Relaxed structures: amorphous Ta69Si21Pb10 oxide

A learned potential made each cell by melting and quenching, and DFT then relaxed it at 0 K.

A cell of the glass, with its volume free (O72Pb3Si7Ta22), relaxed in r2SCAN+rVV10:
104
Lattice="11.4123 0 0 0 11.4123 0 0 0 11.4123" pbc="T T T"
O 5.739 4.02 0.162
O 10.681 6.353 0.332
Si 10.56 7.986 0.286
O 10.933 3.52 0.482
O 3.261 10.703 0.74
Pb 0.369 0.312 0.871
O 9.138 8.408 0.94
O 6.614 8.776 0.879
O 7.614 6.261 0.965
O 0.212 8.96 1.094
O 8.479 3.623 1.298
Ta 6.797 4.585 1.497
O 1.77 5.705 1.534
Si 7.762 7.78 1.505
O 5.166 0.969 1.817
Si 9.974 3.27 1.795
Si 3.702 0.246 1.945
O 2.511 1.393 2.129
O 10.25 1.777 2.391
O 5.696 5.785 2.611
O 11.107 7.118 2.776
O 10.678 10.698 2.821
O 10.493 4.374 2.868
Ta 0.684 5.4 2.947
O 7.746 1.015 3.131
O 6.532 3.434 3.083
O 7.627 7.829 3.134
O 2.085 8.394 3.071
Ta 0.24 8.917 3.093
O 3.818 10.793 3.281
Ta 5.989 1.685 3.383
O 1.781 3.753 3.407
Si 2.529 2.328 3.496
O 4.674 8.384 3.725
Ta 9.514 0.559 3.847
O 4.122 2.516 3.82
Ta 5.639 6.887 4.116
O 8.588 10.323 4.263
Ta 3.127 9.375 4.409
O 1.302 10.183 4.387
O 1.851 1.504 4.714
O 0.895 6.073 4.748
O 10.616 8.612 4.772
Ta 8.622 8.517 4.862
O 5.845 0.857 5.104
O 9.215 2.25 5.097
O 9.259 6.617 5.164
O 10.786 0.323 5.346
O 4.551 5.983 5.282
O 6.843 7.572 5.444
Pb 3.505 3.962 5.794
O 3.299 10.827 5.814
Ta 1.147 0.099 5.863
Ta 10.931 6.647 5.948
O 2.927 8.094 5.856
Ta 5.02 0.071 6.633
O 8.435 9.036 6.636
O 5.83 9.801 6.639
O 0.235 2.976 6.684
Ta 9.705 2.925 6.766
O 10.536 5.075 6.921
O 4.073 1.873 6.958
O 1.768 5.655 7.055
O 0.961 10.02 7.068
Ta 3.255 6.98 7.354
O 11.074 7.763 7.441
Ta 6.79 8.206 7.41
O 8.239 3.971 7.493
O 1.461 1.015 7.587
O 7.8 6.605 7.729
O 5.038 7.552 7.73
O 9.409 1.431 7.803
O 6.262 0.675 8.005
Ta 0.761 4.314 8.012
O 4.156 5.14 7.959
O 3.817 11.152 8.398
Ta 2.93 1.623 8.494
Si 7.937 5.209 8.502
O 2.241 7.837 8.587
Ta 0.24 9.198 8.617
O 2.329 3.432 8.692
O 10.284 10.484 8.799
O 10.72 3.528 9.067
O 7.011 8.761 9.221
O 6.525 4.986 9.259
O 4.907 2.461 9.442
Ta 9.164 0.523 9.533
Si 6.123 1.322 9.49
Ta 4.791 4.461 9.615
O 8.984 5.365 9.74
O 0.725 5.505 9.656
O 7.608 1.774 9.888
O 1.582 9.957 9.902
O 10.835 8.287 10.147
Ta 3.311 10.58 10.203
O 2.709 1.045 10.303
O 4.575 9.148 10.34
O 5.531 0.106 10.474
Ta 10.598 4.833 10.545
O 8.076 10.688 10.549
O 3.785 5.55 10.647
Ta 6.431 9.739 10.681
O 10.306 1.112 10.759
Pb 2.304 7.066 11.222

A cell of the glass, with its volume free (O70Pb3Si6Ta22), relaxed in r2SCAN+rVV10:
101
Lattice="11.4035 0 0 0 11.4035 0 0 0 11.4035" pbc="T T T"
O 6.331 1.921 0.065
O 10.631 8.034 0.211
O 5.696 7.477 0.325
O 6.247 4.732 0.549
O 7.349 10.193 0.494
O 3.147 10.975 0.467
O 0.488 11.121 0.477
Ta 9.978 3.149 0.67
O 9.894 1.273 0.807
Ta 5.026 3.133 1.105
O 10.211 5.094 1.057
Ta 9.919 6.855 1.466
O 8.13 7.028 1.466
O 3.753 4.258 1.982
Ta 6.138 6.879 2.008
O 5.149 10.38 2.008
Ta 0.088 0.704 2.055
O 4.539 1.624 2.224
O 1.861 1.067 2.336
O 11.226 2.787 2.251
Ta 7.045 10.174 2.315
O 1.713 6.027 2.403
Ta 3.511 11.256 2.364
O 8.772 3.392 2.464
O 9.025 10.232 2.602
O 6.303 3.07 2.655
O 4.363 6.618 2.737
Si 3.195 5.511 2.845
O 6.564 8.437 2.95
O 6.81 5.449 3.155
O 10.616 7.065 3.219
O 6.97 0.423 3.337
O 2.554 9.975 3.319
O 0.043 10.594 3.271
Si 7.487 4.016 3.407
O 10.153 1.193 3.82
Ta 10.131 3.164 3.929
Ta 5.671 1.668 4.035
Ta 0.771 6.386 4.083
O 4.293 0.321 4.24
O 0.023 4.446 4.265
O 2.756 5.183 4.432
Ta 9.646 10.697 4.373
O 8.757 4.609 4.488
O 1.557 7.958 4.488
O 7.219 2.932 4.74
O 4.387 3.001 4.849
Ta 1.314 9.938 4.841
O 8.147 9.513 4.854
O 1.725 0.242 5.39
O 10.85 9.73 5.439
O 6.2 7.878 5.776
O 6.093 0.991 5.927
O 9.991 3.061 5.946
O 8.966 0.35 5.976
Ta 3.241 3.929 5.999
O 0.206 6.241 6.004
Si 7.482 8.83 6.152
Ta 7.98 4.004 6.35
O 1.383 3.716 6.356
O 6.517 5.11 6.367
Pb 3.69 0.129 6.506
O 2.256 9.379 6.514
Ta 11.104 4.578 6.649
Ta 7.504 0.507 7.042
O 3.985 5.328 6.953
Ta 5.429 6.677 7.029
O 8.515 7.914 6.983
O 6.969 10.062 7.126
O 9.164 5.177 7.24
O 3.47 2.547 7.386
O 7.601 2.524 7.535
O 4.15 7.957 7.61
Si 2.733 8.691 7.897
O 11.308 4.511 8.5
O 6.48 6.833 8.493
O 1.703 7.6 8.498
Ta 8.56 7.184 8.772
O 7.779 0.541 9.046
O 5.102 1.456 9.048
O 10.395 7.241 9.013
O 2.993 9.862 9.009
Ta 3.243 2.268 9.31
O 2.182 3.832 9.428
O 6.461 3.959 9.458
O 2.115 0.874 9.583
O 0.251 9.688 9.642
Ta 6.736 2.047 9.677
O 8.135 8.704 9.69
Si 0.751 4.422 9.877
Ta 0.587 7.734 10.051
O 8.176 5.909 10.235
Pb 5.88 9.187 10.36
O 0.87 5.87 10.563
Ta 1.865 10.416 10.567
Si 7.294 4.659 10.683
O 11.365 3.326 10.801
Pb 9.528 10.395 10.787
O 8.409 3.424 10.949
O 3.91 2.763 11.037
O 1.947 8.589 11.15

A cell of the glass, with its volume free (O67Pb3Si7Ta20), relaxed in r2SCAN+rVV10:
97
Lattice="11.2032 0 0 0 11.2032 0 0 0 11.2032" pbc="T T T"
O 2.105 1.288 0.113
O 10.839 7.883 0.337
O 8.949 10.457 0.291
O 4.621 1.133 0.411
Ta 6.366 5.961 0.376
Ta 9.689 0.914 0.565
O 3.142 9.95 0.589
Ta 0.677 6.322 0.796
O 2.324 7.338 0.905
O 10.237 5.254 1.034
O 6.521 2.787 1.296
Ta 1.895 0.037 1.47
O 5.039 5.394 1.458
O 0.04 0.446 1.556
Si 2.726 8.72 1.605
O 6.668 9.835 1.602
O 7.826 6.231 1.671
Pb 4.276 3.311 2.006
O 8.781 1.443 2.127
Si 9.099 5.375 2.156
O 1.395 9.461 2.194
O 1.085 5.727 2.575
O 3.866 8.55 2.749
O 8.607 3.958 2.844
O 2.632 0.702 3.095
Ta 7.312 2.208 3.114
O 6.319 0.677 3.321
O 9.757 5.976 3.544
Ta 6.588 9.897 3.581
O 5.831 3.404 3.778
O 6.093 8.051 3.882
O 8.305 9.795 4.006
O 11.158 3.938 4.227
Ta 4.183 7.471 4.335
O 4.689 5.634 4.415
Ta 0.652 6.022 4.411
O 2.335 7.034 4.423
Si 2.081 0.505 4.622
O 11.135 7.885 4.721
O 8.206 2.454 4.798
Ta 9.35 4.088 4.782
O 1.244 10.351 4.83
O 1.157 1.777 4.952
Pb 8.565 7.597 5.019
O 7.603 5.072 5.278
O 5.717 10.266 5.298
Ta 5.828 4.539 5.463
O 3.406 0.592 5.579
Si 0.431 9.168 5.587
O 1.576 4.95 5.685
O 10.205 5.615 5.892
O 4.372 8.225 6.011
Ta 0.851 3.19 6.171
O 10.083 3.058 6.326
O 10.294 9.74 6.325
O 5.514 2.869 6.426
O 2.787 2.952 6.723
O 1.436 8.635 6.749
Ta 4.119 1.687 6.936
O 5.347 5.583 7.005
Ta 5.435 9.693 7.07
O 7.424 9.558 7.238
O 9.107 7.401 7.429
O 5.54 0.414 7.706
O 0.717 1.93 7.717
Pb 8.392 2.016 7.703
O 3.589 10.027 7.791
Ta 9.793 5.654 7.859
Ta 9.193 9.484 7.887
O 8.478 4.456 8.053
O 0.378 4.696 8.055
O 2.918 5.404 8.31
O 5.496 8.162 8.283
Ta 4.474 6.552 8.445
Ta 2.035 9.199 8.444
O 9.252 11.171 8.548
O 3.5 1.421 8.823
O 11.08 8.731 8.942
Si 1.672 4.754 9.073
O 2.992 7.805 9.168
O 1.503 10.797 9.313
Ta 1.308 1.522 9.487
O 10.046 6.345 9.645
O 1.991 3.313 9.673
O 6.135 2.428 9.799
O 8.737 8.639 9.822
Ta 5.032 0.897 9.92
O 5.223 5.833 9.934
Si 10.207 7.902 10.041
O 6.207 10.554 10.054
O 10.868 1.589 10.367
O 1.3 5.564 10.443
O 8.455 2.099 10.762
O 7.38 4.549 10.8
Si 7.143 2.971 10.996
O 6.491 7.805 11.113
Ta 7.291 9.492 11.112

A cell of the glass, with its volume free (O70Pb3Si6Ta22), relaxed in r2SCAN+rVV10:
101
Lattice="11.4529 0 0 0 11.4529 0 0 0 11.4529" pbc="T T T"
Ta 4.838 3.74 0.001
O 9.882 6.995 0.274
O 5.59 0.26 0.497
Ta 5.568 9.854 0.507
Ta 8.007 6.142 0.646
O 8.08 0.322 0.721
O 3.338 4.696 0.719
Ta 11.167 8.851 0.944
O 10.944 2.443 0.982
O 6.297 5.215 1.058
O 9.595 9.801 1.081
O 0.76 5.603 1.233
O 1.189 9.938 1.366
O 3.855 10.014 1.433
Ta 6.695 1.659 1.538
O 8.121 2.709 1.913
O 5.31 2.98 1.908
O 6.7 9.279 1.903
O 8.274 6.787 2.338
Si 2.509 10.292 2.263
O 11.4 7.734 2.394
Ta 8.561 10.813 2.479
O 2.243 0.331 2.881
O 6.947 0.424 3.007
Pb 10.037 2.765 3.033
Ta 5.779 4.862 3.016
O 9.796 0.518 3.053
Ta 0.631 6.049 3.139
O 1.484 4.401 3.449
O 5.839 6.738 3.392
O 2.681 9.353 3.582
Ta 7.312 7.992 3.685
O 8.751 9.383 3.68
O 4.126 4.558 3.89
O 7.075 4.237 3.996
O 2.062 6.874 4.052
O 10.628 5.826 4.342
Ta 1.747 0.874 4.674
O 3.46 2.077 4.701
Si 2.016 8.385 4.692
O 6.207 9.098 4.72
Pb 5.129 11.149 4.707
Ta 2.697 3.769 4.838
O 0.442 8.713 4.823
O 0.171 11.322 5.019
O 1.045 2.57 5.075
O 8.202 7.058 5.055
Ta 9.768 6.325 6.003
O 2.654 11.36 5.96
O 6.722 0.29 6.097
O 2.756 8.506 6.108
Ta 11 9.831 6.099
O 3.008 4.754 6.438
Pb 5.261 7.791 6.482
O 9.354 10.768 6.463
O 10.167 8.03 6.591
O 8.519 5.211 6.894
O 11.21 5.323 7.047
O 4.656 9.934 7.062
O 5.806 4.92 7.227
Ta 7.704 10.875 7.323
O 0.774 10.044 7.403
Ta 2.877 10.096 7.505
O 7.008 9.123 7.71
Si 7.258 5.204 7.916
O 1.403 2.736 7.993
Ta 4.077 4.864 8.105
O 3.953 3.011 8.295
Ta 0.52 4.354 8.483
O 7.089 6.719 8.485
O 3.148 0.262 8.571
O 4.194 6.863 8.632
O 7.62 0.628 8.776
O 7.576 4.009 8.968
O 2.302 5.106 9.043
O 2.753 8.971 9.033
O 9.004 9.899 9.088
O 10.57 3.366 9.238
O 9.455 7.349 9.19
Ta 2.641 1.885 9.272
Ta 7.799 8.34 9.341
Si 3.613 7.84 9.813
O 5.003 4.737 9.922
O 0.105 5.842 9.924
O 1.23 1.117 10.295
Si 10.614 7.095 10.263
Ta 8.574 11.406 10.327
O 8.926 2.037 10.413
Si 7.985 3.359 10.377
O 10.417 0.164 10.539
O 1.214 3.574 10.558
O 0.097 8.4 10.591
O 7.109 9.896 10.566
Ta 11.054 2.064 10.685
O 4.765 8.618 10.677
O 3.803 2.343 10.8
O 2.668 7.006 10.853
O 7.274 7.418 10.997
O 6.624 2.764 11.113
Ta 1.836 5.304 11.177
O 8.676 4.55 11.253

A cell of the glass, with its volume free (O72Pb3Si7Ta22), relaxed in r2SCAN+rVV10:
104
Lattice="11.484 0 0 0 11.484 0 0 0 11.484" pbc="T T T"
O 6.478 8.633 0.246
O 0.66 2.56 0.534
O 2.938 1.278 0.593
Ta 7.832 6.917 0.726
O 4.14 9.908 0.767
Ta 4.577 2.98 0.866
O 3.438 7.088 0.917
O 6.215 3.688 1.071
O 8.401 5.264 1.253
O 5.188 1.048 1.397
O 1.787 4.912 1.425
Ta 8.22 3.308 1.527
Ta 4.809 8.159 1.481
O 6.104 6.764 1.806
O 7.975 1.442 1.884
O 10.034 3.186 1.957
Ta 0.406 3.666 2.145
O 8.559 7.878 2.262
O 3.903 2.877 2.632
O 7.88 10.447 2.584
Pb 1.13 8.876 2.816
O 11.141 5.281 2.915
O 10.81 10.212 2.966
Si 7.704 0.471 3.133
Ta 4.432 1.083 3.292
O 7.506 3.629 3.341
O 4.363 8.406 3.261
Ta 9.227 9.278 3.286
O 0.955 2.745 3.588
O 3.48 11.008 3.604
O 6.194 0.778 3.681
Pb 5.214 5.646 3.856
O 10.739 7.833 3.927
O 8.632 0.621 4.452
Ta 10.66 6.099 4.532
O 8.874 5.413 4.552
Si 7.957 4.093 4.828
O 2.225 8.832 4.825
O 5.874 9.918 4.796
O 6.563 7.011 4.914
O 4.115 1.8 5.02
O 8.496 9.121 4.99
Ta 3.907 9.555 5.014
O 0.95 5.561 5.201
Pb 0.837 1.264 5.494
O 6.444 4.287 5.538
O 8.843 3.089 5.703
O 3.739 4.286 5.764
Ta 6.788 8.582 5.766
O 6.589 1.695 6.104
Ta 5.18 2.836 6.154
Ta 8.573 1.199 6.311
O 10.196 6.477 6.449
O 3.439 10.926 6.394
Ta 2.171 5.017 6.541
O 4.758 8.515 6.509
O 10.38 1.031 6.585
O 1.294 3.032 6.94
O 3.01 6.594 7.047
O 7.925 11.046 7.23
O 7.82 8.458 7.395
O 4.509 2.292 7.835
O 0.534 5.227 7.806
Ta 10.144 5.81 8.138
O 5.761 6.544 8.119
Si 8.454 9.781 8.11
Ta 2.74 10.685 8.113
O 0.977 11.196 8.11
O 8.247 2.12 8.168
O 8.235 5.48 8.343
O 10.054 9.989 8.264
O 2.83 4.301 8.409
Ta 4.134 7.527 8.372
O 2.66 8.905 8.403
Ta 0.848 3.448 8.798
O 10.328 3.987 8.998
Si 6.783 5.681 9.047
O 11.272 1.813 9.179
O 5.854 4.306 9.175
O 10.665 7.232 9.195
Ta 4.21 3.398 9.361
O 5.231 8.864 9.385
Ta 9.34 2.308 9.586
O 7.889 9.543 9.628
Ta 11.055 11.058 9.551
O 3.557 11.368 9.647
O 2.213 2.343 9.827
O 3.35 6.619 9.807
O 9.494 0.458 10.156
O 1.117 4.738 10.27
Si 6.436 9.456 10.299
O 7.047 6.313 10.505
O 4.883 2.036 10.59
O 11.157 9.452 10.591
Si 10.883 7.865 10.691
O 6.114 11.019 10.667
O 0.924 0.15 10.857
O 8.459 3.022 11.058
Si 1.605 1.564 11.191
O 3.722 4.282 11.175
Ta 4.45 0.035 11.345
Ta 2.157 5.885 11.32
O 0.734 7.191 11.37
O 9.495 7.518 11.412

A cell of the glass, with its volume free (O71Pb4Si6Ta22), relaxed in r2SCAN+rVV10:
103
Lattice="11.6042 0 0 0 11.6042 0 0 0 11.6042" pbc="T T T"
Ta 1.259 3.479 0.086
O 8.77 4.142 0.156
O 4.846 9.841 0.305
O 5.588 3.524 0.525
O 7.496 8.877 0.604
Ta 1.642 0.098 0.789
O 9.721 1.624 0.845
O 11.295 3.906 0.945
O 7.428 11.593 0.964
O 0.647 7.603 1.135
O 2.763 3.547 1.273
O 3.308 0.715 1.44
O 2.3 9.88 1.423
Ta 6.357 10.154 1.437
Ta 9.503 3.311 1.679
O 1.018 1.881 1.84
O 6.837 5.831 1.757
Pb 8.428 7.364 2.068
O 0.313 11.14 2.1
Ta 6.131 4.269 2.265
Ta 0.776 9.118 2.331
O 7.719 3.215 2.42
Ta 3.09 2.22 2.634
O 4.513 5.229 3.001
O 5.614 11.176 2.988
O 9.985 4.611 3.148
O 6.912 9.131 3.057
O 10.182 2.133 3.235
O 4.83 2.683 3.16
O 10.568 9.165 3.267
Ta 0.258 1.231 3.564
O 1.605 8.549 3.814
O 2.179 1.004 3.949
O 2.554 3.589 4.027
O 8.614 10.844 4.266
Si 10.092 10.19 4.429
Ta 6.717 10.596 4.422
O 6.347 4.509 4.475
O 11.192 11.385 4.518
Ta 4.199 4.261 4.566
Ta 10.254 3.638 4.742
O 0.207 2.514 5.014
Pb 1.325 6.694 5.196
O 8.559 3.194 5.345
O 6.118 0.566 5.489
O 10.759 5.217 5.693
O 3.547 5.59 5.825
O 6.252 9.452 5.801
O 4.971 3.005 5.927
O 10.231 9.659 5.961
Ta 6.995 4.051 6.238
Pb 1.978 11.514 6.339
O 3.792 10.272 6.381
O 8.289 5.25 6.931
Ta 5.467 1.449 7.013
O 1.289 8.122 6.961
O 4.607 7.552 7.06
O 10.765 0.51 7.226
O 5.708 5.156 7.243
Si 4.341 5.987 7.231
Si 10.108 10.633 7.281
Ta 5.009 9.333 7.371
O 3.613 1.146 7.504
O 6.987 2.549 7.459
O 10.46 3.328 7.515
O 2 3.467 7.51
O 8.522 10.822 7.511
Ta 10.065 5.265 7.605
O 10.031 7.248 7.592
O 5.934 11.375 7.993
O 0.41 5.805 8.151
Ta 0.012 7.961 8.261
O 10.911 9.753 8.406
O 3.347 5.759 8.482
O 6.703 9.086 8.48
Si 7.276 10.598 8.511
O 1.342 1.069 8.591
Ta 11.196 1.906 8.575
Ta 1.832 4.612 8.834
O 3.926 9.394 9.046
O 4.981 2.383 9.136
Ta 3.047 1.618 9.385
O 9.567 5.139 9.421
O 10.048 1.21 9.798
O 0.357 3.412 9.76
O 7.054 4.823 9.981
O 7.746 11.007 9.97
O 2.865 3.467 10.139
O 0.328 7.673 10.12
O 3.723 0.187 10.289
Ta 6.212 3.173 10.396
Pb 8.834 8.698 10.368
O 7.486 1.959 10.605
Si 8.513 5.263 10.643
Ta 3.337 9.706 10.771
O 1.597 10.561 10.806
O 1.596 1.595 11.078
O 1.479 5.487 11.089
O 2.71 7.911 11.087
Ta 8.88 0.382 11.283
Si 1.31 7.106 11.307
O 8.681 6.67 11.365
O 9.888 10.503 11.561
